Relaxed structures: CuAgAl2C2O2Cl8

A uniaxial stress strained CuAgAl2C2O2Cl8 along [010]. Positive strain is tensile. Indices refer to the conventional cell of the ordered crystal (P1). The atoms and the rest of the lattice relaxed, so that the only stress is the imposed one.

CuAgAl2C2O2Cl8 (P1), -1.5% uniaxial strain along [010], relaxed in r2SCAN+D3(BJ):
16
Lattice="-6.8718 -0.0358 -0.0799 -0.8248 -0.0335 6.8713 -1.3441 7.9268 2.8088" pbc="T T T"
Cl -5.147 0.149 0.395
Ag -1.954 1.664 0.979
Cl -1.158 4.808 2.81
C -2.5 1.722 2.954
Cl -4.646 4.737 3.086
Al -2.896 5.95 3.434
Cl -6.184 1.362 3.948
O -2.854 1.822 4.017
Cl -2.766 6.523 5.458
Al -6.114 1.898 5.989
O -6.236 6.174 5.955
Cl -4.479 3.193 6.478
Cl -7.86 3.027 6.555
C -6.616 6.156 7.021
Cu -7.073 6.076 8.768
Cl -3.843 7.6 8.955

CuAgAl2C2O2Cl8 (P1), -1.5% uniaxial strain along [010], relaxed in rVV10:
16
Lattice="-6.9187 -0.0123 -0.024 -0.8853 -0.0558 6.7946 -1.4026 7.9185 2.7564" pbc="T T T"
Cl -5.168 0.213 0.449
Ag -1.95 1.708 0.987
Cl -1.171 4.766 2.841
C -2.571 1.676 2.962
Cl -4.697 4.668 3.039
Al -2.951 5.902 3.438
Cl -6.302 1.385 3.881
O -3.011 1.715 4.007
Cl -2.863 6.473 5.485
O -6.307 6.219 5.85
Al -6.211 1.943 5.936
Cl -4.564 3.259 6.412
Cl -7.977 3.088 6.493
C -6.733 6.18 6.908
Cu -7.235 6.068 8.665
Cl -3.941 7.542 8.863

CuAgAl2C2O2Cl8 (P1), -0.75% uniaxial strain along [010], relaxed in r2SCAN+D3(BJ):
16
Lattice="-6.924 -0.0305 -0.0642 -0.8475 -0.0307 6.8458 -1.3675 7.9278 2.8033" pbc="T T T"
Cl -5.18 0.15 0.412
Ag -1.954 1.664 0.977
Cl -1.182 4.818 2.809
C -2.524 1.731 2.946
Cl -4.687 4.743 3.075
Al -2.932 5.951 3.426
Cl -6.247 1.371 3.942
O -2.895 1.836 4.002
Cl -2.809 6.522 5.45
O -6.313 6.173 5.945
Al -6.171 1.904 5.984
Cl -4.531 3.194 6.469
Cl -7.921 3.027 6.556
C -6.701 6.159 7.008
Cu -7.163 6.085 8.754
Cl -3.899 7.606 8.924

CuAgAl2C2O2Cl8 (P1), -0.75% uniaxial strain along [010], relaxed in rVV10:
16
Lattice="-6.9714 -0.0048 -0.0106 -0.9054 -0.0507 6.7718 -1.4276 7.9184 2.7539" pbc="T T T"
Cl -5.205 0.216 0.466
Ag -1.951 1.708 0.983
Cl -1.2 4.773 2.837
C -2.597 1.685 2.952
Cl -4.742 4.677 3.034
Al -2.989 5.903 3.431
Cl -6.363 1.396 3.877
O -3.053 1.73 3.99
Cl -2.9 6.472 5.478
O -6.378 6.219 5.848
Al -6.267 1.952 5.932
Cl -4.614 3.262 6.405
Cl -8.037 3.093 6.492
C -6.814 6.186 6.903
Cu -7.327 6.082 8.657
Cl -3.997 7.55 8.835

CuAgAl2C2O2Cl8 (P1), +0.75% uniaxial strain along [010], relaxed in r2SCAN+D3(BJ):
16
Lattice="-7.0283 -0.0144 -0.0335 -0.8912 -0.0207 6.7993 -1.4195 7.9302 2.7983" pbc="T T T"
Cl -5.253 0.154 0.448
Ag -1.958 1.663 0.973
Cl -1.242 4.835 2.797
C -2.579 1.747 2.928
Cl -4.776 4.762 3.067
Al -3.007 5.954 3.412
Cl -6.379 1.398 3.937
O -2.985 1.866 3.97
Cl -2.88 6.523 5.438
O -6.456 6.184 5.941
Al -6.289 1.923 5.98
Cl -4.636 3.2 6.457
Cl -8.043 3.038 6.565
C -6.865 6.175 6.995
Cu -7.348 6.112 8.737
Cl -4.018 7.625 8.869

CuAgAl2C2O2Cl8 (P1), +0.75% uniaxial strain along [010], relaxed in rVV10:
16
Lattice="-7.0767 0.0147 0.0186 -0.9473 -0.0365 6.7272 -1.4826 7.9188 2.7536" pbc="T T T"
Cl -5.282 0.224 0.504
Ag -1.954 1.708 0.979
Cl -1.264 4.788 2.823
C -2.662 1.699 2.93
Cl -4.834 4.699 3.034
Al -3.066 5.906 3.42
Cl -6.495 1.426 3.874
O -3.155 1.754 3.95
Cl -2.965 6.473 5.468
Al -6.385 1.978 5.929
O -6.51 6.236 5.857
Cl -4.717 3.273 6.394
Cl -8.16 3.112 6.501
C -6.972 6.209 6.901
Cu -7.518 6.119 8.646
Cl -4.113 7.573 8.786

CuAgAl2C2O2Cl8 (P1), +1.5% uniaxial strain along [010], relaxed in r2SCAN+D3(BJ):
16
Lattice="-7.0805 -0.0079 -0.019 -0.9118 -0.015 6.7756 -1.4431 7.934 2.7966" pbc="T T T"
Cl -5.292 0.154 0.465
Ag -1.956 1.662 0.973
Cl -1.273 4.846 2.787
C -2.603 1.758 2.921
Cl -4.819 4.774 3.065
Al -3.043 5.959 3.404
Cl -6.44 1.41 3.933
O -3.027 1.886 3.954
Cl -2.911 6.527 5.43
O -6.525 6.188 5.938
Al -6.346 1.931 5.978
Cl -4.688 3.202 6.454
Cl -8.103 3.043 6.567
C -6.944 6.183 6.988
Cu -7.438 6.127 8.728
Cl -4.076 7.638 8.841

CuAgAl2C2O2Cl8 (P1), +1.5% uniaxial strain along [010], relaxed in rVV10:
16
Lattice="-7.1294 0.0228 0.0314 -0.9662 -0.0288 6.7038 -1.5073 7.921 2.7538" pbc="T T T"
Cl -5.323 0.225 0.52
Ag -1.955 1.706 0.978
Cl -1.295 4.796 2.814
C -2.692 1.709 2.919
Cl -4.878 4.712 3.034
Al -3.101 5.91 3.414
Cl -6.557 1.441 3.869
O -3.201 1.772 3.931
Cl -2.993 6.476 5.462
Al -6.442 1.989 5.926
O -6.573 6.241 5.859
Cl -4.769 3.277 6.39
Cl -8.22 3.12 6.502
C -7.047 6.219 6.897
Cu -7.61 6.139 8.638
Cl -4.168 7.587 8.759

CuAgAl2C2O2Cl8 (P1), +1.5% uniaxial strain along [010], other dimensions held, relaxed in r2SCAN+D3(BJ):
16
Lattice="-7.081 -0.0241 -0.0493 -0.8836 -0.0266 6.8241 -1.4141 7.9269 2.8005" pbc="T T T"
Cl -5.288 0.143 0.439
Ag -1.978 1.677 0.963
Cl -1.236 4.841 2.804
C -2.589 1.748 2.923
Cl -4.782 4.766 3.057
Al -3.01 5.956 3.409
Cl -6.419 1.38 3.95
O -2.99 1.855 3.968
Cl -2.89 6.52 5.437
Al -6.323 1.903 5.993
O -6.504 6.16 5.953
Cl -4.662 3.177 6.461
Cl -8.077 3.017 6.584
C -6.901 6.151 7.012
Cu -7.372 6.093 8.758
Cl -4.01 7.622 8.893

CuAgAl2C2O2Cl8 (P1), +1.5% uniaxial strain along [010], other dimensions held, relaxed in rVV10:
16
Lattice="-7.1296 0.0007 0.001 -0.9374 -0.045 6.7497 -1.4709 7.9182 2.7524" pbc="T T T"
Cl -5.32 0.206 0.49
Ag -1.975 1.717 0.97
Cl -1.258 4.795 2.824
C -2.658 1.707 2.931
Cl -4.84 4.703 3.024
Al -3.068 5.909 3.413
Cl -6.519 1.406 3.879
O -3.135 1.762 3.959
Cl -2.972 6.471 5.463
Al -6.413 1.951 5.937
O -6.56 6.2 5.856
Cl -4.742 3.244 6.401
Cl -8.193 3.08 6.51
C -7.007 6.175 6.906
Cu -7.537 6.095 8.658
Cl -4.106 7.568 8.803
